Relaxed structures from a DFT study of these cases:
- H2 adsorbed on amorphous TiO2 with 4.1 OH per nm², carrying the product of Ru(dmbd)(CO)3 → Ru(dmbd)(CO)2* + CO
- the reaction Ru(dmbd)(CO)2* + H2 → Ru(dmbd)(CO)2(H2) (which leaves the surface) on amorphous TiO2 with 4.1 OH per nm², carrying the product of Ru(dmbd)(CO)3 → Ru(dmbd)(CO)2* + CO
- the reaction Ru(dmbd)(CO)2* + H2 → RuH(CO)2(dmbd·H)* (and then RuC8H12O2 leaves to the gas) on amorphous TiO2 with 4.1 OH per nm², carrying the product of Ru(dmbd)(CO)3 → Ru(dmbd)(CO)2* + CO
- the reaction Ru(dmbd)(CO)2* + H2 → Ru(dmbd)(CO)(H2)* + CO on amorphous TiO2 with 4.1 OH per nm², carrying the product of Ru(dmbd)(CO)3 → Ru(dmbd)(CO)2* + CO

They can include metastable forms and reference structures, such as a clean host or a free molecule. Learned potentials proposed many of the starting structures, and made any amorphous part.

A slab (C8H16O77RuTi36), relaxed in r2SCAN+rVV10 with the first 47 atoms held:
138
Lattice="13 0 0 -6.5 11.2583 0 0 0 30" pbc="T T F"
O 7.145 3.862 6
O -3.152 5.491 6.403
O 4.19 3.112 6.476
O 3.922 0.177 6.751
Ti 8.773 4.061 6.781
O -2.293 8.465 6.923
O 9.6 2.466 7.042
Ti 5.65 3.967 7.07
Ti -2.344 6.75 7.475
Ti 3.905 1.723 7.724
O 5.365 5.664 7.66
Ti -2.189 10.043 7.885
O -0.652 6.258 7.987
Ti 9.406 1.253 8.396
O 8.118 4.448 8.43
O 4.618 8.38 8.356
O 4.009 11.092 8.418
O 5.609 2.754 8.466
O 7.615 0.843 8.588
O 2.293 1.978 8.579
O -0.467 9.516 8.633
O -3.709 9.711 8.83
Ti 5.281 6.845 9.042
O 4.681 0.531 9.054
O -3.212 6.684 9.059
O 7.301 7.459 9.077
O 1.489 4.777 9.332
O 6.505 10.214 9.357
Ti 4.756 9.804 9.48
Ti 6.247 1.338 9.596
Ti 8.244 5.801 9.605
Ti 0.101 5.889 9.558
Ti -5.105 9.102 9.731
O 9.809 2.031 9.945
O 3.756 6.204 9.909
Ti 1.299 1.832 10.098
Ti 0.307 9.35 10.187
O 2.165 9.78 10.227
O -0.526 1.768 10.281
O 6.402 5.481 10.282
O 0.693 7.411 10.531
Ti 2.87 4.807 10.566
O -1.097 5.112 10.661
O 4.293 3.589 10.766
O 5.373 8.192 10.752
O -0.17 11.157 10.923
O 1.778 0.325 10.963
O 6.777 2.566 11.07
Ti 10.99 1.43 11.202
O 8.903 5.047 11.157
O 1.808 3.082 11.339
O -1.383 8.981 11.266
O 4.394 10.721 11.291
Ti 5.809 4.257 11.446
O -4.375 8.746 11.419
Ti -2.453 4.953 11.84
Ti 2.656 10.136 11.957
O 10.687 3.064 12.148
O 1.958 5.517 12.101
O 8.758 0.724 12.15
Ti 1.512 7.294 12.29
Ti -2.83 8.572 12.33
O 4.689 5.57 12.381
Ti 5.075 7.485 12.358
O 3.118 8.125 12.351
O 0.928 9.358 12.435
O -2.436 6.763 12.543
Ti -0.757 10.429 12.611
Ti 2.135 0.072 12.727
Ti 7.446 1.848 12.685
O -2.7 10.61 12.727
O 6.809 6.981 12.956
O 11.895 1.202 13.072
Ti 1.861 3.384 13.213
O 6.356 3.869 13.313
O 6.259 0.734 13.475
O 5.408 8.916 13.516
O -5.663 10.314 13.505
O 2.11 1.631 13.58
O -2.22 4.753 13.798
Ti -1.461 3 13.884
O 0.252 3.685 13.949
O 0.5 6.89 13.863
O -1.185 9.128 13.935
Ti 5.394 10.786 13.864
H 0.259 5.955 13.975
Ti 7.305 8.346 14
O 3.462 10.491 14.007
O 8.38 2.562 14.149
O -3.786 8.175 14.055
O 3.253 3.996 14.214
Ti 4.781 4.922 14.21
Ti -2.945 6.435 14.438
O 4.379 6.639 14.701
H 7.091 0.349 15.021
O 8.515 5.593 14.983
Ti 7.498 4.125 15.066
Ti -0.394 8.239 15.26
O 10.781 2.419 15.39
O 1.373 8.853 15.411
O -1.634 6.865 15.561
Ti 2.707 10.018 15.627
O 5.798 11.124 15.58
O 7.834 0.312 15.652
O 5.879 4.596 15.692
O 6.765 8.03 15.679
Ti 9.073 1.847 15.813
H -6.275 11.058 15.881
O -4.451 10.958 15.994
Ti 5.046 7.562 16.147
O 3.965 8.975 16.421
O 8.188 3.176 16.555
C -3.71 10.392 16.7
O 9.846 0.308 16.811
O -0.837 9.218 16.806
H 10.816 0.271 16.855
H -0.179 9.872 17.068
H 5.47 5.7 17.599
O 5.017 6.553 17.63
C -3.503 7.908 17.928
O 8.905 6.921 17.967
Ru -2.672 9.605 18.002
H 6.483 0.59 18.265
H 3.015 1.792 18.347
H 4.779 1.85 18.275
C 3.93 1.562 18.895
H 0.724 10.4 18.989
C -0.006 11.198 19.142
H -4.692 11.133 19.225
C 3.952 0.117 19.295
C -3.775 10.62 19.5
C -1.356 10.627 19.478
H 3.942 2.197 19.787
H -0.59 8.643 19.801
C -1.489 9.248 19.846
H 6.865 0.54 19.978
H -3.887 10.023 20.4
H -2.188 8.954 20.619

A slab (C8H18O77RuTi36), relaxed in r2SCAN+rVV10 with the first 47 atoms held:
140
Lattice="13 0 0 -6.5 11.2583 0 0 0 30" pbc="T T F"
O 7.145 3.862 6
O -3.152 5.491 6.403
O 4.19 3.112 6.476
O 3.922 0.177 6.751
Ti 8.773 4.061 6.781
O -2.293 8.465 6.923
O 9.6 2.466 7.042
Ti 5.65 3.967 7.07
Ti -2.344 6.75 7.475
Ti 3.905 1.723 7.724
O 5.365 5.664 7.66
Ti -2.189 10.043 7.885
O -0.652 6.258 7.987
Ti 9.406 1.253 8.396
O 8.118 4.448 8.43
O 4.618 8.38 8.356
O 4.009 11.092 8.418
O 5.609 2.754 8.466
O 7.615 0.843 8.588
O 2.293 1.978 8.579
O -0.467 9.516 8.633
O -3.709 9.711 8.83
Ti 5.281 6.845 9.042
O 4.681 0.531 9.054
O -3.212 6.684 9.059
O 7.301 7.459 9.077
O 1.489 4.777 9.332
O 6.505 10.214 9.357
Ti 4.756 9.804 9.48
Ti 6.247 1.338 9.596
Ti 8.244 5.801 9.605
Ti 0.101 5.889 9.558
Ti -5.105 9.102 9.731
O 9.809 2.031 9.945
O 3.756 6.204 9.909
Ti 1.299 1.832 10.098
Ti 0.307 9.35 10.187
O 2.165 9.78 10.227
O -0.526 1.768 10.281
O 6.402 5.481 10.282
O 0.693 7.411 10.531
Ti 2.87 4.807 10.566
O -1.097 5.112 10.661
O 4.293 3.589 10.766
O 5.373 8.192 10.752
O -0.17 11.157 10.923
O 1.778 0.325 10.963
O 6.779 2.566 11.079
Ti 10.989 1.427 11.197
O 8.894 5.028 11.152
O 1.806 3.081 11.345
O -1.385 8.987 11.271
O 4.385 10.727 11.275
Ti 5.809 4.258 11.444
O -4.39 8.768 11.429
Ti -2.46 4.949 11.83
Ti 2.662 10.136 11.956
O 10.704 3.056 12.141
O 1.962 5.522 12.099
O 8.763 0.726 12.161
Ti 1.513 7.298 12.293
Ti -2.834 8.586 12.325
O 4.69 5.588 12.362
Ti 5.073 7.502 12.363
O 3.122 8.135 12.358
O 0.927 9.35 12.42
O -2.463 6.769 12.507
Ti -0.744 10.42 12.629
Ti 2.149 0.088 12.731
Ti 7.454 1.851 12.693
O -2.692 10.619 12.737
O 6.798 6.997 12.991
O 11.921 1.196 13.09
Ti 1.864 3.392 13.215
O 6.343 3.897 13.317
O 5.449 8.997 13.448
O 6.262 0.74 13.474
O 2.129 1.643 13.598
O -5.59 10.346 13.611
O -2.259 4.744 13.783
Ti -1.456 3.014 13.878
O 0.25 3.71 13.946
O 0.496 6.872 13.86
Ti 5.415 10.814 13.916
H 0.319 5.928 14.009
Ti 7.306 8.376 14.012
O -1.172 9.122 13.958
O 3.486 10.521 14.021
O 8.379 2.606 14.147
O -3.796 8.202 14.05
O 3.265 4.011 14.191
Ti 4.782 4.947 14.191
Ti -2.97 6.44 14.396
O 4.405 6.695 14.646
H 7.083 0.385 15.047
O 8.486 5.639 15.029
Ti 7.487 4.162 15.069
Ti -0.33 8.22 15.273
O 1.371 8.965 15.267
O 10.8 2.422 15.384
O -1.699 6.873 15.503
O 7.859 0.375 15.635
Ti 2.704 10.082 15.634
O 5.862 4.638 15.689
O 6.708 8.166 15.703
H -3.406 10.182 15.742
O 5.788 11.098 15.667
Ti 9.073 1.893 15.819
Ti 5.001 7.563 16.146
H 6.26 10.381 16.121
H -3.471 10.772 16.193
O 3.929 8.973 16.426
O 1.913 5.856 16.456
O 8.203 3.239 16.556
O 9.843 0.371 16.829
H 10.814 0.349 16.871
O -0.846 9.084 16.873
C 1.184 6.574 16.998
H -1.789 9.164 17.06
H -2.154 4.821 17.172
H 5.332 5.639 17.529
H -3.442 6.377 17.53
H -0.611 4.079 17.606
O 5.026 6.551 17.629
C -1.498 4.574 18.006
H -3.419 8.089 17.982
Ru 0.08 7.537 18.181
C -3.263 7.07 18.349
H -2.021 3.848 18.637
C -1.106 5.769 18.821
C 1.489 8.607 18.838
C -1.918 6.913 18.991
H 8.962 6.903 19.103
H 0.895 5.055 19.216
O 2.358 9.169 19.339
C 0.199 5.851 19.462
H -1.885 8.939 19.728
C -1.348 7.995 19.761
H 0.257 6.149 20.504
H -0.898 7.792 20.726

A slab (C8H18O77RuTi36), relaxed in r2SCAN+rVV10 with the first 47 atoms held:
140
Lattice="13 0 0 -6.5 11.2583 0 0 0 30" pbc="T T F"
O 7.145 3.862 6
O -3.152 5.491 6.403
O 4.19 3.112 6.476
O 3.922 0.177 6.751
Ti 8.773 4.061 6.781
O -2.293 8.465 6.923
O 9.6 2.466 7.042
Ti 5.65 3.967 7.07
Ti -2.344 6.75 7.475
Ti 3.905 1.723 7.724
O 5.365 5.664 7.66
Ti -2.189 10.043 7.885
O -0.652 6.258 7.987
Ti 9.406 1.253 8.396
O 8.118 4.448 8.43
O 4.618 8.38 8.356
O 4.009 11.092 8.418
O 5.609 2.754 8.466
O 7.615 0.843 8.588
O 2.293 1.978 8.579
O -0.467 9.516 8.633
O -3.709 9.711 8.83
Ti 5.281 6.845 9.042
O 4.681 0.531 9.054
O -3.212 6.684 9.059
O 7.301 7.459 9.077
O 1.489 4.777 9.332
O 6.505 10.214 9.357
Ti 4.756 9.804 9.48
Ti 6.247 1.338 9.596
Ti 8.244 5.801 9.605
Ti 0.101 5.889 9.558
Ti -5.105 9.102 9.731
O 9.809 2.031 9.945
O 3.756 6.204 9.909
Ti 1.299 1.832 10.098
Ti 0.307 9.35 10.187
O 2.165 9.78 10.227
O -0.526 1.768 10.281
O 6.402 5.481 10.282
O 0.693 7.411 10.531
Ti 2.87 4.807 10.566
O -1.097 5.112 10.661
O 4.293 3.589 10.766
O 5.373 8.192 10.752
O -0.17 11.157 10.923
O 1.778 0.325 10.963
O 6.778 2.573 11.067
Ti 10.992 1.433 11.199
O 8.902 5.057 11.164
O 1.802 3.107 11.311
O -1.35 8.949 11.283
O 4.396 10.722 11.299
Ti 5.806 4.258 11.445
O -4.373 8.673 11.394
Ti -2.455 4.959 11.842
Ti 2.645 10.149 11.961
O 8.748 0.732 12.146
O 10.695 3.073 12.138
O 1.942 5.507 12.113
Ti 1.496 7.302 12.29
Ti 5.047 7.473 12.344
O 3.106 8.106 12.337
Ti -2.835 8.561 12.3
O 4.669 5.559 12.382
O 0.929 9.352 12.442
O -2.401 6.76 12.557
Ti -0.765 10.436 12.615
O -2.689 10.594 12.628
Ti 7.439 1.861 12.685
Ti 2.146 0.09 12.753
O 6.791 6.969 12.948
O 11.86 1.204 13.087
Ti 1.823 3.468 13.18
O 6.35 3.871 13.313
O -5.715 10.291 13.364
O 6.242 0.757 13.465
O 2.04 1.7 13.486
O 5.373 8.903 13.503
O -2.289 4.738 13.81
Ti 5.385 10.77 13.821
Ti -1.484 3.008 13.887
O 0.209 3.737 13.928
O 0.487 6.907 13.877
Ti 7.301 8.355 13.94
H 0.221 5.977 13.978
O -3.791 8.182 14.018
O -1.157 9.219 14.027
O 3.436 10.467 13.975
O 8.388 2.584 14.141
O 3.227 4.004 14.221
Ti 4.765 4.91 14.213
Ti -2.966 6.44 14.434
O 4.386 6.633 14.707
H 7.09 0.343 14.996
O 8.48 5.625 15.011
Ti 7.491 4.136 15.065
O -3.828 10.96 15.145
Ti -0.376 8.238 15.286
O 10.783 2.411 15.404
O 1.403 8.835 15.435
O -1.657 6.877 15.544
O 7.848 0.312 15.609
O 6.762 8.136 15.644
Ti 2.717 10.021 15.612
O 5.796 11.082 15.55
O 5.863 4.575 15.694
Ti 9.066 1.854 15.803
Ti 5.065 7.575 16.13
H 6.308 10.432 16.056
C -3.313 10.483 16.077
O 3.993 8.987 16.42
O 8.175 3.177 16.551
O 9.827 0.315 16.816
H 10.796 0.304 16.87
O -0.736 9.071 16.941
H 3.566 2.139 17.03
H 5.301 2.002 17.344
H -0.004 9.541 17.352
H 5.498 5.699 17.554
O 5.083 6.571 17.616
Ru -2.641 9.927 17.698
C 4.314 1.972 17.807
H 6.749 0.58 17.945
C -3.641 8.328 17.866
O 8.685 7.41 18.029
H 1.928 0.677 18.104
H 6.78 9.742 18.229
H 6.043 9.822 18.309
C 4.041 0.69 18.538
H 4.253 2.817 18.501
C 2.695 0.153 18.669
C 6.513 0.209 18.943
C -1.444 11.149 19.126
H 0.632 10.593 19.158
H -4.154 11.09 19.647
H 6.818 0.982 19.654
C -1.844 9.933 19.77
H -1.052 9.248 20.055
H -2.704 9.917 20.428

A slab (C8H16O77RuTi36), relaxed in r2SCAN+rVV10 with the first 47 atoms held:
138
Lattice="13 0 0 -6.5 11.2583 0 0 0 30" pbc="T T F"
O 7.145 3.862 6
O -3.152 5.491 6.403
O 4.19 3.112 6.476
O 3.922 0.177 6.751
Ti 8.773 4.061 6.781
O -2.293 8.465 6.923
O 9.6 2.466 7.042
Ti 5.65 3.967 7.07
Ti -2.344 6.75 7.475
Ti 3.905 1.723 7.724
O 5.365 5.664 7.66
Ti -2.189 10.043 7.885
O -0.652 6.258 7.987
Ti 9.406 1.253 8.396
O 8.118 4.448 8.43
O 4.618 8.38 8.356
O 4.009 11.092 8.418
O 5.609 2.754 8.466
O 7.615 0.843 8.588
O 2.293 1.978 8.579
O -0.467 9.516 8.633
O -3.709 9.711 8.83
Ti 5.281 6.845 9.042
O 4.681 0.531 9.054
O -3.212 6.684 9.059
O 7.301 7.459 9.077
O 1.489 4.777 9.332
O 6.505 10.214 9.357
Ti 4.756 9.804 9.48
Ti 6.247 1.338 9.596
Ti 8.244 5.801 9.605
Ti 0.101 5.889 9.558
Ti -5.105 9.102 9.731
O 9.809 2.031 9.945
O 3.756 6.204 9.909
Ti 1.299 1.832 10.098
Ti 0.307 9.35 10.187
O 2.165 9.78 10.227
O -0.526 1.768 10.281
O 6.402 5.481 10.282
O 0.693 7.411 10.531
Ti 2.87 4.807 10.566
O -1.097 5.112 10.661
O 4.293 3.589 10.766
O 5.373 8.192 10.752
O -0.17 11.157 10.923
O 1.778 0.325 10.963
O 6.777 2.566 11.068
Ti 10.99 1.43 11.202
O 8.903 5.049 11.158
O 1.809 3.082 11.338
O -1.38 8.981 11.272
O 4.395 10.72 11.294
Ti 5.809 4.256 11.445
O -4.374 8.739 11.416
Ti -2.453 4.955 11.841
Ti 2.654 10.14 11.958
O 8.757 0.726 12.149
O 10.687 3.066 12.147
O 1.958 5.515 12.102
Ti 1.512 7.294 12.29
O 3.117 8.121 12.349
Ti -2.833 8.571 12.331
O 4.69 5.567 12.383
Ti 5.072 7.483 12.357
O 0.929 9.357 12.437
O -2.432 6.763 12.545
Ti -0.758 10.428 12.613
Ti 2.133 0.074 12.727
Ti 7.443 1.852 12.687
O -2.702 10.608 12.729
O 6.81 6.979 12.955
O 11.893 1.204 13.071
Ti 1.858 3.39 13.211
O 6.36 3.864 13.311
O 6.257 0.738 13.473
O 5.403 8.908 13.521
O -5.673 10.308 13.482
O 2.1 1.634 13.577
O -2.228 4.751 13.799
Ti -1.462 3 13.883
O 0.248 3.692 13.945
O 0.499 6.889 13.864
Ti 5.394 10.783 13.854
H 0.256 5.954 13.973
Ti 7.302 8.343 13.997
O -1.178 9.14 13.952
O 3.462 10.489 14.002
O 8.385 2.563 14.15
O -3.787 8.176 14.053
O 3.252 3.992 14.214
Ti 4.781 4.917 14.212
Ti -2.947 6.434 14.439
O 4.378 6.631 14.707
H 7.094 0.346 15.02
O 8.513 5.595 14.991
Ti 7.501 4.123 15.068
Ti -0.388 8.234 15.264
O 10.785 2.419 15.391
O 1.38 8.848 15.412
O 7.84 0.309 15.647
O -1.637 6.865 15.561
Ti 2.711 10.016 15.624
O 5.806 11.12 15.569
O 5.88 4.586 15.692
O 6.768 8.027 15.678
Ti 9.077 1.845 15.812
O -4.422 10.921 15.917
H -6.266 11.046 15.863
Ti 5.049 7.56 16.148
O 3.971 8.975 16.419
O 8.19 3.173 16.556
C -3.681 10.38 16.644
O 9.85 0.306 16.809
O -0.814 9.189 16.83
H 10.82 0.268 16.856
H -0.141 9.822 17.106
H 5.476 5.701 17.606
O 5.023 6.555 17.633
O 8.896 6.975 18.041
C -3.502 7.954 17.972
Ru -2.658 9.645 17.985
H 3.067 1.851 18.147
H 4.832 1.886 18.105
H 6.52 0.604 18.177
C 3.968 1.639 18.722
H 0.736 10.455 19.001
C 6.508 0.007 19.092
H -4.678 11.252 19.104
C 3.967 0.216 19.195
C -3.772 10.743 19.417
C -1.352 10.724 19.433
H 3.972 2.319 19.581
H 6.867 0.653 19.898
H -0.612 8.751 19.864
C -1.505 9.366 19.864
H -3.904 10.19 20.342
H -2.222 9.115 20.635

A slab (C8H16O77RuTi36), relaxed in r2SCAN+rVV10 with the first 47 atoms held:
138
Lattice="13 0 0 -6.5 11.2583 0 0 0 30" pbc="T T F"
O 7.145 3.862 6
O -3.152 5.491 6.403
O 4.19 3.112 6.476
O 3.922 0.177 6.751
Ti 8.773 4.061 6.781
O -2.293 8.465 6.923
O 9.6 2.466 7.042
Ti 5.65 3.967 7.07
Ti -2.344 6.75 7.475
Ti 3.905 1.723 7.724
O 5.365 5.664 7.66
Ti -2.189 10.043 7.885
O -0.652 6.258 7.987
Ti 9.406 1.253 8.396
O 8.118 4.448 8.43
O 4.618 8.38 8.356
O 4.009 11.092 8.418
O 5.609 2.754 8.466
O 7.615 0.843 8.588
O 2.293 1.978 8.579
O -0.467 9.516 8.633
O -3.709 9.711 8.83
Ti 5.281 6.845 9.042
O 4.681 0.531 9.054
O -3.212 6.684 9.059
O 7.301 7.459 9.077
O 1.489 4.777 9.332
O 6.505 10.214 9.357
Ti 4.756 9.804 9.48
Ti 6.247 1.338 9.596
Ti 8.244 5.801 9.605
Ti 0.101 5.889 9.558
Ti -5.105 9.102 9.731
O 9.809 2.031 9.945
O 3.756 6.204 9.909
Ti 1.299 1.832 10.098
Ti 0.307 9.35 10.187
O 2.165 9.78 10.227
O -0.526 1.768 10.281
O 6.402 5.481 10.282
O 0.693 7.411 10.531
Ti 2.87 4.807 10.566
O -1.097 5.112 10.661
O 4.293 3.589 10.766
O 5.373 8.192 10.752
O -0.17 11.157 10.923
O 1.778 0.325 10.963
O 6.775 2.564 11.071
Ti 10.99 1.429 11.202
O 8.902 5.043 11.156
O 1.809 3.079 11.343
O -1.389 8.982 11.256
O 4.393 10.722 11.289
Ti 5.809 4.257 11.445
O -4.377 8.758 11.424
Ti -2.453 4.952 11.839
Ti 2.656 10.136 11.957
O 1.962 5.518 12.099
O 8.756 0.725 12.15
O 10.686 3.063 12.15
Ti 1.515 7.294 12.289
Ti -2.826 8.574 12.331
O 4.693 5.573 12.38
Ti 5.076 7.49 12.36
O 3.12 8.128 12.352
O 0.926 9.358 12.431
O -2.443 6.762 12.539
Ti -0.758 10.432 12.606
Ti 2.135 0.07 12.727
Ti 7.442 1.846 12.688
O -2.699 10.617 12.726
O 6.809 6.986 12.962
O 11.9 1.201 13.072
Ti 1.866 3.376 13.216
O 6.355 3.867 13.313
O 6.259 0.731 13.479
O 5.414 8.926 13.514
O -5.651 10.319 13.539
O 2.118 1.624 13.589
O -2.211 4.756 13.796
Ti -1.457 2.999 13.883
O 0.502 6.888 13.858
O -1.197 9.111 13.908
Ti 5.397 10.79 13.873
O 0.257 3.681 13.95
H 0.258 5.954 13.97
Ti 7.305 8.346 14.012
O 3.462 10.496 14.007
O -3.787 8.173 14.061
O 8.376 2.559 14.152
O 3.256 3.995 14.213
Ti 4.781 4.926 14.207
Ti -2.943 6.436 14.436
O 4.372 6.644 14.697
O 8.514 5.59 14.969
H 7.079 0.348 15.051
Ti 7.497 4.127 15.063
Ti -0.397 8.247 15.245
O 10.779 2.422 15.387
O 1.373 8.856 15.386
O -1.629 6.868 15.558
Ti 2.701 10.022 15.622
O 5.773 11.131 15.592
O 7.832 0.313 15.669
O 5.879 4.605 15.691
O 6.753 8.027 15.686
Ti 9.072 1.851 15.815
H -6.319 11.024 15.939
Ti 5.032 7.56 16.149
O -4.576 10.859 16.195
O 3.953 8.972 16.426
O 8.193 3.186 16.555
O 9.853 0.314 16.811
H 10.827 0.274 16.823
O -0.841 9.257 16.761
C -3.828 10.323 16.918
H -0.2 9.897 17.1
H 5.438 5.69 17.585
O 4.992 6.547 17.632
O 8.997 6.888 17.84
C -3.475 7.911 17.919
Ru -2.596 9.565 18.044
H 4.734 1.167 18.111
C 4.884 0.207 18.596
H 6.916 1.879 18.656
H 8.141 0.609 18.798
H -2.577 11.139 19.139
C 7.204 0.99 19.214
C -0.38 11.214 19.194
H 1.983 9.732 19.535
C -1.194 8.991 19.686
C -0.157 9.918 19.739
H -2.253 9.321 19.949
H -1.005 7.977 20.022
H 7.427 1.294 20.242
C 1.195 9.547 20.27
H 1.235 8.496 20.554
H 1.448 10.148 21.149

A slab (C8H18O77RuTi36), relaxed in r2SCAN+rVV10 with the first 47 atoms held:
140
Lattice="13 0 0 -6.5 11.2583 0 0 0 30" pbc="T T F"
O 7.145 3.862 6
O -3.152 5.491 6.403
O 4.19 3.112 6.476
O 3.922 0.177 6.751
Ti 8.773 4.061 6.781
O -2.293 8.465 6.923
O 9.6 2.466 7.042
Ti 5.65 3.967 7.07
Ti -2.344 6.75 7.475
Ti 3.905 1.723 7.724
O 5.365 5.664 7.66
Ti -2.189 10.043 7.885
O -0.652 6.258 7.987
Ti 9.406 1.253 8.396
O 8.118 4.448 8.43
O 4.618 8.38 8.356
O 4.009 11.092 8.418
O 5.609 2.754 8.466
O 7.615 0.843 8.588
O 2.293 1.978 8.579
O -0.467 9.516 8.633
O -3.709 9.711 8.83
Ti 5.281 6.845 9.042
O 4.681 0.531 9.054
O -3.212 6.684 9.059
O 7.301 7.459 9.077
O 1.489 4.777 9.332
O 6.505 10.214 9.357
Ti 4.756 9.804 9.48
Ti 6.247 1.338 9.596
Ti 8.244 5.801 9.605
Ti 0.101 5.889 9.558
Ti -5.105 9.102 9.731
O 9.809 2.031 9.945
O 3.756 6.204 9.909
Ti 1.299 1.832 10.098
Ti 0.307 9.35 10.187
O 2.165 9.78 10.227
O -0.526 1.768 10.281
O 6.402 5.481 10.282
O 0.693 7.411 10.531
Ti 2.87 4.807 10.566
O -1.097 5.112 10.661
O 4.293 3.589 10.766
O 5.373 8.192 10.752
O -0.17 11.157 10.923
O 1.778 0.325 10.963
O 6.778 2.573 11.067
Ti 10.992 1.432 11.199
O 8.902 5.057 11.164
O 1.802 3.107 11.311
O -1.349 8.949 11.286
O 4.395 10.721 11.298
Ti 5.806 4.258 11.445
O -4.374 8.671 11.394
Ti -2.455 4.958 11.842
Ti 2.645 10.149 11.961
O 8.749 0.732 12.146
O 10.695 3.072 12.139
O 1.941 5.507 12.113
Ti 1.497 7.302 12.29
Ti 5.047 7.473 12.344
O 3.107 8.106 12.337
Ti -2.837 8.56 12.299
O 4.669 5.559 12.382
O 0.93 9.352 12.443
O -2.4 6.76 12.557
Ti -0.765 10.435 12.616
O -2.69 10.591 12.629
Ti 7.439 1.861 12.685
Ti 2.146 0.089 12.753
O 6.791 6.968 12.949
O 11.86 1.203 13.087
Ti 1.823 3.466 13.181
O 6.35 3.871 13.313
O -5.715 10.29 13.365
O 6.241 0.759 13.463
O 2.04 1.698 13.487
O 5.374 8.902 13.504
O -2.288 4.738 13.81
Ti 5.386 10.77 13.822
Ti -1.484 3.007 13.887
O 0.21 3.735 13.929
O 0.487 6.909 13.877
Ti 7.301 8.354 13.941
H 0.221 5.979 13.978
O -3.79 8.183 14.017
O -1.152 9.225 14.033
O 3.437 10.466 13.975
O 8.388 2.584 14.14
O 3.227 4.002 14.221
Ti 4.765 4.91 14.212
Ti -2.964 6.44 14.434
O 4.384 6.632 14.707
H 7.09 0.341 14.994
O 8.481 5.624 15.01
Ti 7.491 4.136 15.064
O -3.824 10.957 15.146
Ti -0.374 8.238 15.29
O 10.783 2.41 15.404
O 1.405 8.833 15.439
O -1.656 6.878 15.544
O 7.849 0.311 15.606
O 6.763 8.133 15.644
Ti 2.718 10.02 15.612
O 5.797 11.083 15.551
O 5.864 4.577 15.693
Ti 9.065 1.853 15.802
Ti 5.065 7.574 16.13
H 6.307 10.433 16.059
C -3.31 10.479 16.077
O 3.996 8.988 16.42
O 8.174 3.177 16.55
O 9.825 0.315 16.817
H 10.794 0.305 16.873
O -0.733 9.067 16.947
H 3.556 2.139 17.033
H 5.292 2.003 17.341
H -0.001 9.528 17.365
H 5.498 5.699 17.557
O 5.083 6.571 17.617
Ru -2.639 9.924 17.698
C 4.307 1.971 17.808
H 6.745 0.581 17.939
C -3.636 8.324 17.864
O 8.692 7.404 18.027
H 1.925 0.671 18.105
H 6.787 9.741 18.227
H 6.05 9.82 18.309
C 4.038 0.689 18.538
H 4.248 2.816 18.503
C 2.693 0.149 18.669
C 6.511 0.214 18.939
C -1.445 11.15 19.125
H 0.634 10.602 19.158
H 6.814 0.993 19.646
H -4.156 11.084 19.646
C -1.841 9.934 19.77
H -1.047 9.251 20.054
H -2.7 9.916 20.428
